Relaxed crystal structures

Ag3RhHfO5 (Cmcm), relaxed in r2SCAN:
{"group": "Cmcm", "cell": {"a": 3.036, "b": 24.976, "c": 6.889}, "sites": [["Ag", "4c", 0, 0.1175, 0.25], ["Ag", "8f", 0, 0.2948, 0.537], ["Rh", "4a", 0, 0, 0], ["Hf", "4c", 0, 0.4003, 0.25], ["O", "4c", 0, 0.9613, 0.25], ["O", "8f", 0, 0.1357, 0.5707], ["O", "8f", 0, 0.4499, 0.539]]}

Ag3RhHfO5 (C2/m), relaxed in r2SCAN:
{"group": "C2/m", "cell": {"a": 5.491, "b": 15.959, "c": 6.637, "beta": 106.97}, "sites": [["Ag", "2a", 0, 0, 0], ["Rh", "4g", 0, 0.2056, 0], ["Hf", "4g", 0, 0.3972, 0], ["Ag", "2d", 0.5, 0, 0.5], ["Ag", "4h", 0.5, 0.2022, 0.5], ["Ag", "4h", 0.5, 0.3845, 0.5], ["O", "4i", 0.4812, 0, 0.1873], ["O", "8j", 0.3788, 0.2011, 0.1675], ["O", "8j", 0.3803, 0.3819, 0.1709]]}

Ag3RhHfO5 (Cmc21), relaxed in r2SCAN:
{"group": "Cmc2_1", "cell": {"a": 15.963, "b": 5.451, "c": 12.755}, "sites": [["Ag", "4a", 0, -0.0065, 0.06], ["Rh", "8b", 0.2051, -0.0021, -0.0256], ["Hf", "8b", 0.3972, 0.0025, -0.0324], ["Ag", "4a", 0, 0.3795, 0.2233], ["Ag", "8b", 0.2028, 0.3182, 0.2219], ["Ag", "8b", 0.3844, 0.3345, 0.2299], ["O", "4a", 0, 0.4163, 0.0628], ["O", "8b", 0.1997, 0.3196, 0.0564], ["O", "8b", 0.3762, 0.3088, 0.0644], ["O", "4a", 0, 0.616, 0.883], ["O", "8b", 0.2031, 0.679, 0.888], ["O", "8b", 0.3863, 0.6718, 0.8935]]}

Ag3RhHfO5 (P-31m), relaxed in r2SCAN:
{"group": "P-31m", "cell": {"a": 5.553, "c": 31.546}, "sites": [["Ag", "1a", 0, 0, 0], ["Hf", "2c", "1/3", "2/3", 0], ["O", "6k", 0.3916, 0, 0.0371], ["Ag", "6k", 0.3851, 0, 0.1032], ["O", "6k", 0.4077, 0, 0.1695], ["Ag", "2e", 0, 0, 0.1664], ["Hf", "4h", "1/3", "2/3", 0.2095], ["O", "6k", 0.6237, 0, 0.2431], ["Ag", "6k", 0.6635, 0, 0.3086], ["O", "6k", 0.6677, 0, 0.3746], ["Rh", "6k", 0.3334, 0, 0.4043], ["O", "2e", 0, 0, 0.4339], ["O", "4h", "1/3", "2/3", 0.4339], ["Ag", "1b", 0, 0, 0.5], ["Ag", "2d", "1/3", "2/3", 0.5]]}

Ag3RhHfO5 (Cc), relaxed in r2SCAN:
{"group": "Cc", "cell": {"a": 13.149, "b": 32.184, "c": 5.497, "beta": 106.09}, "sites": [["Hf", "4a", -0.0044, 0.0265, 0.2399], ["Ag", "4a", 0.0827, 0.0756, 0.7898], ["Hf", "4a", -0.0019, 0.1278, 0.2453], ["Hf", "4a", 0.0005, 0.1815, 0.7534], ["Ag", "4a", 0.9259, 0.2306, 0.2039], ["Hf", "4a", 0, 0.2827, 0.75], ["Rh", "4a", -0.0014, 0.334, 0.2502], ["Rh", "4a", 0.0011, 0.3807, 0.7523], ["Rh", "4a", 0.0034, 0.4284, 0.253], ["Rh", "4a", 0.0036, 0.4761, 0.7527], ["O", "4a", 0.0947, 0.0134, 0.6014], ["O", "4a", 0.0939, 0.0774, 0.2124], ["O", "4a", 0.093, 0.1401, 0.6154], ["O", "4a", 0.0891, 0.171, 0.1161], ["O", "4a", 0.0875, 0.2335, 0.6951], ["O", "4a", 0.0764, 0.2875, 0.1278], ["O", "4a", 0.0801, 0.333, 0.6279], ["O", "4a", 0.081, 0.3805, 0.1319], ["O", "4a", 0.0809, 0.4279, 0.6364], ["O", "4a", 0.0818, 0.476, 0.1332], ["O", "4a", 0.9112, 0.0178, 0.8702], ["O", "4a", 0.911, 0.0768, 0.3038], ["O", "4a", 0.9084, 0.139, 0.8827], ["O", "4a", 0.9079, 0.1688, 0.388], ["O", "4a", 0.9017, 0.2331, 0.7725], ["O", "4a", 0.9081, 0.2932, 0.3778], ["O", "4a", 0.9175, 0.3338, 0.8735], ["O", "4a", 0.923, 0.3819, 0.3717], ["O", "4a", 0.9253, 0.4285, 0.8716], ["O", "4a", 0.9256, 0.4761, 0.3709], ["Ag", "4a", 0.2601, 0.0207, 0.7443], ["Ag", "4a", 0.2598, 0.0744, 0.2796], ["Ag", "4a", 0.2581, 0.1265, 0.7521], ["Ag", "4a", 0.2526, 0.1698, 0.2539], ["Ag", "4a", 0.2467, 0.22, 0.7505], ["Ag", "4a", 0.2384, 0.2768, 0.2316], ["Ag", "4a", 0.244, 0.3314, 0.7462], ["Ag", "4a", 0.2469, 0.3748, 0.2466], ["Ag", "4a", 0.2469, 0.4262, 0.7398], ["Ag", "4a", 0.2471, 0.4762, 0.2425]]}

Ag3RhHfO5 (C2/m), relaxed in r2SCAN:
{"group": "C2/m", "cell": {"a": 30.096, "b": 3.172, "c": 7.171, "beta": 120.73}, "sites": [["Ag", "2a", 0, 0, 0], ["Hf", "4i", 0.1101, 0, -0.026], ["Rh", "4i", 0.7057, 0, -0.0062], ["O", "4i", 0.0796, 0, 0.1585], ["O", "4i", 0.6642, 0, 0.152], ["O", "4i", 0.2531, 0, 0.1593], ["O", "4i", 0.841, 0, 0.1727], ["O", "4i", 0.4292, 0, 0.2189], ["Ag", "4i", 0.1196, 0, 0.4907], ["Ag", "4i", 0.7064, 0, 0.4981], ["Ag", "2d", 0.5, 0, 0.5]]}

Ag3RhHfO5 (C2/m), no spin, relaxed in r2SCAN:
{"group": "C2/m", "cell": {"a": 28.539, "b": 3.179, "c": 7.235, "beta": 119.96}, "sites": [["Ag", "2a", 0, 0, 0], ["Hf", "4i", 0.6058, 0, -0.0036], ["Rh", "4i", 0.2039, 0, -0.0014], ["O", "4i", 0.573, 0, 0.1783], ["O", "4i", 0.162, 0, 0.1643], ["O", "4i", 0.7536, 0, 0.1583], ["O", "4i", 0.3451, 0, 0.1623], ["O", "4i", 0.9362, 0, 0.1922], ["Ag", "4i", 0.6137, 0, 0.5053], ["Ag", "4i", 0.2048, 0, 0.505], ["Ag", "2c", 0, 0, 0.5]]}

Ag3RhHfO5 (P31m), relaxed in r2SCAN:
{"group": "P31m", "cell": {"a": 5.55, "c": 31.546}, "sites": [["Ag", "1a", 0, 0, 0.04], ["Hf", "2b", "1/3", "2/3", -0.0141], ["O", "3c", 0.4058, 0, 0.0261], ["O", "3c", 0.6209, 0, 0.9522], ["Ag", "3c", 0.4235, 0, 0.0925], ["Ag", "3c", 0.6258, 0, 0.8863], ["O", "3c", 0.406, 0, 0.1588], ["O", "3c", 0.5919, 0, 0.8201], ["Ag", "1a", 0, 0, 0.1451], ["Ag", "1a", 0, 0, 0.8207], ["Hf", "2b", "1/3", "2/3", 0.199], ["Hf", "2b", "1/3", "2/3", 0.7802], ["O", "3c", 0.6227, 0, 0.2325], ["O", "3c", 0.376, 0, 0.7464], ["Ag", "3c", 0.6633, 0, 0.298], ["Ag", "3c", 0.3365, 0, 0.6809], ["O", "3c", 0.6677, 0, 0.3639], ["O", "3c", 0.3323, 0, 0.6149], ["Rh", "3c", 0.3334, 0, 0.3937], ["Rh", "3c", 0.6666, 0, 0.5852], ["O", "1a", 0, 0, 0.4233], ["O", "1a", 0, 0, 0.5556], ["O", "2b", "1/3", "2/3", 0.4233], ["O", "2b", "1/3", "2/3", 0.5555], ["Ag", "1a", 0, 0, 0.4895], ["Ag", "2b", "1/3", "2/3", 0.4895]]}

Ag3RhHfO5 (Pc), relaxed in r2SCAN:
{"group": "Pc", "cell": {"a": 6.62, "b": 32.267, "c": 5.473, "beta": 106.38}, "sites": [["Hf", "2a", 0.9934, 0.0278, 0.2387], ["Ag", "2a", 0.1888, 0.0774, 0.7919], ["Hf", "2a", 0.994, 0.13, 0.245], ["Hf", "2a", 0.0042, 0.1854, 0.7549], ["Ag", "2a", 0.8159, 0.2362, 0.2035], ["Hf", "2a", -0.0018, 0.2872, 0.7601], ["Rh", "2a", -0.014, 0.3372, 0.261], ["Rh", "2a", -0.0092, 0.383, 0.7627], ["Rh", "2a", -0.0064, 0.43, 0.2633], ["Rh", "2a", -0.0059, 0.4766, 0.7634], ["O", "2a", 0.1843, 0.0142, 0.6041], ["O", "2a", 0.1846, 0.0793, 0.2126], ["O", "2a", 0.1789, 0.1424, 0.6176], ["O", "2a", 0.1728, 0.1743, 0.1205], ["O", "2a", 0.1705, 0.238, 0.6991], ["O", "2a", 0.1477, 0.2919, 0.1395], ["O", "2a", 0.1578, 0.3369, 0.64], ["O", "2a", 0.1529, 0.383, 0.1445], ["O", "2a", 0.1535, 0.4296, 0.6474], ["O", "2a", 0.1559, 0.4767, 0.1461], ["O", "2a", 0.8308, 0.0179, 0.867], ["O", "2a", 0.8271, 0.0783, 0.3046], ["O", "2a", 0.8246, 0.1416, 0.8802], ["O", "2a", 0.8186, 0.1724, 0.3853], ["O", "2a", 0.8089, 0.2361, 0.7793], ["O", "2a", 0.8024, 0.297, 0.3894], ["O", "2a", 0.8223, 0.3366, 0.8827], ["O", "2a", 0.8297, 0.3843, 0.3803], ["O", "2a", 0.8326, 0.4299, 0.8799], ["O", "2a", 0.8328, 0.4767, 0.3804], ["Ag", "2a", 0.5089, 0.0189, 0.7289], ["Ag", "2a", 0.5116, 0.0792, 0.283], ["Ag", "2a", 0.5042, 0.1388, 0.7477], ["Ag", "2a", 0.4933, 0.1772, 0.2535], ["Ag", "2a", 0.4842, 0.2376, 0.7171], ["Ag", "2a", 0.4732, 0.2944, 0.2603], ["Ag", "2a", 0.4908, 0.3387, 0.7609], ["Ag", "2a", 0.4913, 0.3849, 0.2623], ["Ag", "2a", 0.493, 0.4303, 0.7637], ["Ag", "2a", 0.4942, 0.4769, 0.2632]]}

Ag3RhHfO5 (P-1), relaxed in r2SCAN:
{"group": "P-1", "cell": {"a": 7.968, "b": 32.27, "c": 5.497, "alpha": 89.74, "beta": 83.29, "gamma": 53.42}, "sites": [["Hf", "2i", 0.9902, 0.0288, 0.246], ["Ag", "2i", 0.1604, 0.0548, 0.7003], ["Hf", "2i", 0.9784, 0.1328, 0.2428], ["Hf", "2i", -0.0096, 0.1853, 0.7493], ["Ag", "2i", 0.8441, 0.2567, 0.2765], ["Hf", "2i", -0.0061, 0.2861, 0.751], ["Rh", "2i", -0.0193, 0.3383, 0.2546], ["Rh", "2i", -0.0154, 0.384, 0.7526], ["Rh", "2i", -0.0097, 0.4306, 0.251], ["Rh", "2i", -0.0036, 0.4769, 0.7503], ["O", "2i", 0.1808, 0.9891, 0.5208], ["O", "2i", 0.1745, 0.0533, 0.1168], ["O", "2i", 0.1663, 0.1175, 0.518], ["O", "2i", 0.1691, 0.1464, 0.0188], ["O", "2i", 0.1697, 0.2109, 0.6146], ["O", "2i", 0.1428, 0.2688, 0.0551], ["O", "2i", 0.1486, 0.3135, 0.5474], ["O", "2i", 0.1422, 0.3607, 0.0532], ["O", "2i", 0.1458, 0.4069, 0.5544], ["O", "2i", 0.1536, 0.4532, 0.053], ["O", "2i", 0.8187, 0.0417, 0.9708], ["O", "2i", 0.8122, 0.1054, 0.3843], ["O", "2i", 0.7993, 0.1724, 0.9741], ["O", "2i", 0.8034, 0.2002, 0.4758], ["O", "2i", 0.7983, 0.2651, 0.8682], ["O", "2i", 0.8027, 0.3237, 0.4749], ["O", "2i", 0.8179, 0.3617, 0.9586], ["O", "2i", 0.8271, 0.4084, 0.4503], ["O", "2i", 0.8333, 0.4539, 0.9472], ["O", "2i", 0.8395, 0.5006, 0.4469], ["Ag", "1d", 0.5, 0, 0], ["Ag", "2i", 0.493, 0.063, 0.4953], ["Ag", "2i", 0.4959, 0.0991, 0.9923], ["Ag", "2i", 0.4915, 0.1586, 0.5017], ["Ag", "2i", 0.4701, 0.2183, 0.0158], ["Ag", "2i", 0.4782, 0.2605, 0.501], ["Ag", "2i", 0.4703, 0.3132, 0.9786], ["Ag", "2i", 0.4756, 0.3637, 0.5005], ["Ag", "2i", 0.4853, 0.4082, 0.0054], ["Ag", "2i", 0.4939, 0.4541, 0.5021], ["Ag", "1e", 0.5, 0.5, 0]]}

Ag2HfO3 (P63cm), no spin, relaxed in r2SCAN:
{"group": "P6_3cm", "cell": {"a": 5.719, "c": 12.908}, "sites": [["Hf", "4b", "1/3", "2/3", 0], ["Ag", "2a", 0, 0, 0.1086], ["O", "6c", 0.4015, 0, 0.0939], ["O", "6c", 0.6, 0, 0.9162], ["Ag", "6c", 0.392, 0, 0.2559]]}

Ag3RhHfO5 (Cc), relaxed in r2SCAN:
{"group": "Cc", "cell": {"a": 12.819, "b": 16.017, "c": 5.483, "beta": 98.41}, "sites": [["Ag", "4a", 0, 0.0408, 0], ["Ag", "4a", 0.001, 0.1477, 0.5433], ["Ag", "4a", 0.0094, 0.3526, 0.4933], ["Ag", "4a", 0.0122, 0.4548, 0.0065], ["Ag", "4a", 0.1686, 0.1538, 0.2199], ["Ag", "4a", 0.4943, 0.239, 0.4873], ["Rh", "4a", 0.2533, 0.3584, 0.2514], ["Rh", "4a", 0.2561, 0.4523, 0.7527], ["Hf", "4a", 0.2587, 0.2576, 0.7584], ["Hf", "4a", 0.2633, 0.0541, 0.7671], ["O", "4a", 0.1602, 0.2781, 0.0284], ["O", "4a", 0.1642, 0.1565, 0.6387], ["O", "4a", 0.1658, 0.0263, 0.0313], ["O", "4a", 0.1735, 0.3582, 0.5488], ["O", "4a", 0.1775, 0.4542, 0.0538], ["O", "4a", 0.3336, 0.2664, 0.4562], ["O", "4a", 0.3349, 0.4522, 0.4509], ["O", "4a", 0.3377, 0.3582, 0.9603], ["O", "4a", 0.347, 0.1592, 0.9069], ["O", "4a", 0.349, 0.0327, 0.4871]]}

Ag3RhHfO5 (Pc), relaxed in r2SCAN+rVV10:
{"group": "Pc", "cell": {"a": 6.608, "b": 32.035, "c": 5.44, "beta": 106.52}, "sites": [["Hf", "2a", 0.9934, 0.0277, 0.2387], ["Ag", "2a", 0.1817, 0.0772, 0.7921], ["Hf", "2a", 0.9901, 0.13, 0.2457], ["Hf", "2a", -0.0032, 0.1853, 0.7531], ["Ag", "2a", 0.8139, 0.2357, 0.2007], ["Hf", "2a", -0.0123, 0.2871, 0.7548], ["Rh", "2a", -0.0239, 0.3368, 0.2576], ["Rh", "2a", -0.0179, 0.3828, 0.7595], ["Rh", "2a", -0.0143, 0.4299, 0.2604], ["Rh", "2a", -0.0136, 0.4766, 0.7606], ["O", "2a", 0.186, 0.014, 0.6045], ["O", "2a", 0.1842, 0.0797, 0.2158], ["O", "2a", 0.1759, 0.1427, 0.6196], ["O", "2a", 0.1637, 0.1759, 0.1237], ["O", "2a", 0.1612, 0.238, 0.6921], ["O", "2a", 0.1358, 0.2907, 0.138], ["O", "2a", 0.1497, 0.3367, 0.6371], ["O", "2a", 0.1454, 0.3826, 0.1423], ["O", "2a", 0.1466, 0.4294, 0.6455], ["O", "2a", 0.1494, 0.4767, 0.1441], ["O", "2a", 0.8326, 0.0191, 0.8625], ["O", "2a", 0.8261, 0.0778, 0.3106], ["O", "2a", 0.822, 0.1399, 0.8763], ["O", "2a", 0.8097, 0.1718, 0.3826], ["O", "2a", 0.7985, 0.2357, 0.7726], ["O", "2a", 0.7899, 0.2969, 0.3836], ["O", "2a", 0.8118, 0.3365, 0.8784], ["O", "2a", 0.8201, 0.3843, 0.3762], ["O", "2a", 0.8236, 0.4299, 0.8763], ["O", "2a", 0.8241, 0.4767, 0.3767], ["Ag", "2a", 0.5101, 0.0197, 0.7294], ["Ag", "2a", 0.5105, 0.0793, 0.2849], ["Ag", "2a", 0.501, 0.1379, 0.748], ["Ag", "2a", 0.485, 0.1781, 0.2522], ["Ag", "2a", 0.4749, 0.2374, 0.7135], ["Ag", "2a", 0.4614, 0.2935, 0.2538], ["Ag", "2a", 0.4814, 0.3385, 0.7568], ["Ag", "2a", 0.4828, 0.3845, 0.259], ["Ag", "2a", 0.485, 0.4302, 0.7609], ["Ag", "2a", 0.4866, 0.4769, 0.2604]]}

Ag3RhHfO5 (P-1), relaxed in r2SCAN+rVV10:
{"group": "P-1", "cell": {"a": 3.116, "b": 8.655, "c": 19.396, "alpha": 96.84, "beta": 92.79, "gamma": 91.68}, "sites": [["Ag", "2i", 0.017, 0.2194, 0.0321], ["Ag", "2i", 0.1312, 0.4592, 0.2749], ["Ag", "2i", 0.2338, 0.8784, 0.4657], ["Ag", "2i", 0.3111, 0.3146, 0.6345], ["Ag", "2i", 0.348, 0.2084, 0.1766], ["Ag", "2i", 0.4695, 0.0342, 0.9324], ["Rh", "2i", 0.1302, 0.8433, 0.2258], ["Rh", "2i", 0.228, 0.3856, 0.4479], ["Hf", "2i", 0.3179, 0.8908, 0.6616], ["Hf", "2i", 0.4232, 0.4099, 0.8823], ["O", "2i", 0.0616, 0.6322, 0.0582], ["O", "2i", 0.0985, 0.6073, 0.1972], ["O", "2i", 0.1644, 0.0738, 0.255], ["O", "2i", 0.1873, 0.0126, 0.3859], ["O", "2i", 0.1913, 0.2986, 0.3467], ["O", "2i", 0.261, 0.4616, 0.5532], ["O", "2i", 0.2826, 0.7599, 0.5517], ["O", "2i", 0.3499, 0.1521, 0.7085], ["O", "2i", 0.3912, 0.1586, 0.8408], ["O", "2i", 0.4526, 0.6402, 0.8924]]}
